Relaxed point defects in ZrTh3Sn4Ni4 (P-43m)

Each is one defect in a periodic cell, named by the atoms that it adds and removes. Nearby atoms may have rearranged, and its site needn't be the most stable one. Unless it was free, the lattice is the bulk crystal's, which may come from another functional.

Ni in place of one Zr atom (Ni37Sn36Th27Zr8, charge -4), relaxed in r2SCAN+rVV10:
108
Lattice="0 -6.4378 -12.8756 -12.8756 0 6.4378 -6.4378 12.8756 0" pbc="T T T"
Ni -4.864 1.545 -11.3
Ni -8.097 4.778 -11.262
Th -6.444 -3.214 -9.661
Sn -3.221 -3.217 -9.67
Sn -6.437 0.011 -9.661
Th -3.22 0.001 -9.651
Sn -9.675 3.213 -9.693
Th -6.453 3.233 -9.66
Th -9.651 6.43 -9.662
Sn -6.437 6.442 -9.745
Ni -7.992 -4.879 -7.998
Ni -4.887 -1.56 -8.003
Ni -11.315 -1.547 -8.003
Ni -8 1.55 -7.995
Ni -11.333 4.87 -8
Ni -4.883 4.872 -7.981
Ni -8.002 7.987 -7.988
Th -3.228 -3.227 -6.459
Th -9.662 3.214 -6.461
Zr -6.446 6.433 -6.454
Sn -12.869 -3.297 -6.429
Th -9.665 -3.221 -6.428
Sn -6.444 -3.218 -6.444
Sn -16.091 0.006 -6.435
Zr -12.875 -0.017 -6.436
Sn -9.654 -0.001 -6.44
Zr -6.439 -0.002 -6.441
Sn -3.224 -0.002 -6.431
Th -16.1 3.23 -6.443
Sn -12.878 3.21 -6.441
Sn -6.437 3.212 -6.441
Th -3.222 3.214 -6.436
Sn -16.179 6.444 -6.43
Zr -12.903 6.433 -6.44
Sn -9.67 6.43 -6.447
Sn -6.436 9.649 -6.429
Ni -1.576 -1.574 -4.936
Ni -14.436 -1.547 -4.876
Ni -7.994 -1.55 -4.878
Ni -11.312 1.555 -4.878
Ni -4.881 1.554 -4.88
Ni -14.427 4.87 -4.874
Ni -8.01 4.86 -4.887
Ni -11.334 7.984 -4.889
Ni -11.203 -4.754 -4.755
Sn -9.694 9.626 -3.263
Th -12.871 -3.219 -3.21
Sn -9.656 -3.211 -3.207
Th -6.459 -3.224 -3.224
Sn -12.87 0 -3.211
Th -9.654 -0.004 -3.213
Sn -6.431 0.003 -3.23
Th -3.197 -0.045 -3.192
Sn -16.099 3.218 -3.22
Th -12.88 3.213 -3.218
Sn -9.657 3.211 -3.232
Th -6.436 3.22 -3.222
Sn -3.223 3.195 -3.23
Th -16.106 6.443 -3.219
Sn -12.883 6.434 -3.218
Th -9.668 6.421 -3.228
Sn -6.442 6.442 -3.239
Th -6.487 9.68 -3.193
Ni -4.945 -1.57 -1.571
Ni -14.435 1.558 -1.553
Ni -7.997 1.563 -1.565
Ni -1.644 1.62 -1.643
Ni -11.323 4.869 -1.563
Ni -4.884 4.879 -1.566
Ni -8.009 7.928 -1.574
Ni -11.309 -1.552 -1.543
Ni -14.434 7.99 -1.547
Ni -7.359 11.948 -0.902
Th -9.637 9.682 -0.054
Zr -12.878 -0.004 0.017
Sn -9.645 0.007 0.007
Zr -6.432 -0.003 -0.005
Sn -3.221 0.003 -0.005
Sn -12.872 3.217 0.004
Th -9.655 3.224 -0.005
Sn -6.432 3.227 -0.005
Th -3.207 3.222 -0.01
Sn -16.098 6.439 0.004
Zr -12.882 6.435 0.002
Sn -9.666 6.448 -0.006
Zr -6.446 6.445 -0.006
Th -16.097 9.658 0.005
Sn -12.874 9.651 -0.005
Sn -6.439 9.653 -0.004
Ni -11.296 1.578 1.552
Ni -4.894 1.577 1.572
Ni -14.441 4.876 1.559
Ni -8.004 4.878 1.558
Ni -17.758 7.99 1.559
Ni -11.328 7.995 1.552
Ni -14.434 11.31 1.558
Sn -12.877 -0.001 3.225
Th -9.658 -0.007 3.233
Sn -6.437 0.005 3.217
Th -12.882 3.216 3.234
Sn -9.655 3.224 3.216
Th -16.1 6.428 3.223
Sn -12.875 6.44 3.214
Th -9.661 6.448 3.211
Sn -16.121 9.646 3.213
Th -12.892 9.658 3.216
Ni -17.695 11.221 4.786
Ni -14.435 7.984 4.876

Ni in place of one Sn atom (Ni37Sn35Th27Zr9, charge -2), relaxed in r2SCAN+rVV10:
108
Lattice="0 -6.4378 -12.8756 -12.8756 0 6.4378 -6.4378 12.8756 0" pbc="T T T"
Ni -4.858 1.591 -11.324
Ni -8.011 4.877 -11.308
Th -6.425 -3.202 -9.656
Sn -3.216 -3.201 -9.664
Sn -6.426 0.015 -9.67
Th -3.213 0.019 -9.67
Sn -9.653 3.224 -9.655
Th -6.433 3.227 -9.67
Th -9.663 6.449 -9.656
Sn -6.44 6.441 -9.655
Th -9.651 0.002 -9.644
Ni -4.85 4.885 -8.068
Ni -7.865 -4.831 -7.993
Ni -11.293 -1.586 -7.996
Ni -4.867 -1.544 -8.003
Ni -7.987 1.548 -7.99
Ni -11.304 4.861 -8.001
Ni -7.999 7.995 -7.993
Sn -12.886 -3.184 -6.452
Sn -6.422 3.231 -6.455
Zr -6.431 6.432 -6.456
Zr -12.854 -6.434 -6.44
Th -9.655 -3.395 -6.433
Sn -6.423 -3.192 -6.427
Th -3.223 -3.223 -6.439
Sn 0 -3.219 -6.44
Sn -9.645 -0.078 -6.409
Zr -12.873 0.004 -6.445
Zr -6.438 -0.002 -6.434
Sn -3.208 0.004 -6.438
Sn -12.86 3.186 -6.446
Th -9.653 3.182 -6.434
Th -16.095 3.392 -6.446
Ni -16.114 6.435 -6.432
Zr -12.899 6.432 -6.436
Sn -9.66 6.424 -6.441
Ni -11.449 -4.821 -4.882
Ni -8.011 -1.593 -4.861
Ni -1.564 -1.565 -4.879
Ni -14.441 -1.535 -4.881
Ni -11.297 1.529 -4.865
Ni -4.877 1.564 -4.885
Ni -14.31 4.819 -4.875
Ni -7.989 4.863 -4.886
Ni -11.311 7.994 -4.871
Th -16.1 6.443 -3.586
Th -12.885 -3.204 -3.215
Sn -9.664 -3.221 -3.214
Sn -12.866 0 -3.208
Th -9.653 -0.013 -3.155
Sn -6.441 -0.002 -3.22
Th -3.221 -0.002 -3.217
Sn -16.074 3.228 -3.232
Th -12.855 3.202 -3.215
Sn -9.64 3.208 -3.214
Th -6.43 3.215 -3.221
Sn -3.209 3.222 -3.233
Sn -12.875 6.438 -3.209
Th -9.664 6.429 -3.219
Sn -6.438 6.439 -3.235
Th -12.881 9.649 -3.22
Sn -9.663 9.646 -3.214
Th -6.448 9.646 -3.223
Ni -1.571 1.572 -1.568
Ni -4.874 4.894 -1.583
Ni -14.463 7.989 -1.623
Ni -8.008 7.982 -1.561
Ni -11.318 -1.556 -1.529
Ni -4.894 -1.56 -1.548
Ni -14.419 1.555 -1.545
Ni -7.992 1.554 -1.535
Ni -11.313 4.867 -1.546
Sn -16.093 6.442 -0.143
Zr -12.863 0.004 0.024
Zr -6.449 -0.001 0.015
Sn -3.21 0.023 -0.002
Th -16.088 3.229 -0.017
Sn -12.861 3.206 0.012
Th -9.653 3.21 0.017
Sn -6.432 3.231 -0.004
Th -3.219 3.26 -0.01
Zr -12.889 6.441 -0.009
Sn -9.659 6.439 0.001
Zr -6.429 6.446 -0.005
Sn -6.451 9.634 0.007
Th -16.096 9.654 0
Sn -12.892 9.657 0.001
Th -9.665 9.663 0.002
Sn -9.654 -0.003 0.142
Ni -4.879 1.571 1.549
Ni -14.429 4.879 1.538
Ni -17.76 7.987 1.526
Ni -11.285 1.552 1.633
Ni -7.992 4.887 1.555
Ni -11.326 7.995 1.555
Ni -14.462 11.319 1.624
Sn -12.879 0.006 3.212
Sn -6.435 0.001 3.213
Th -12.867 3.223 3.228
Sn -9.637 3.222 3.225
Th -16.094 6.447 3.157
Sn -12.87 6.443 3.221
Sn -16.103 9.661 3.21
Th -12.879 9.657 3.224
Th -9.66 0.005 3.587
Ni -14.451 8.021 4.86
Ni -17.886 11.262 4.876
Sn -16.089 6.522 6.406
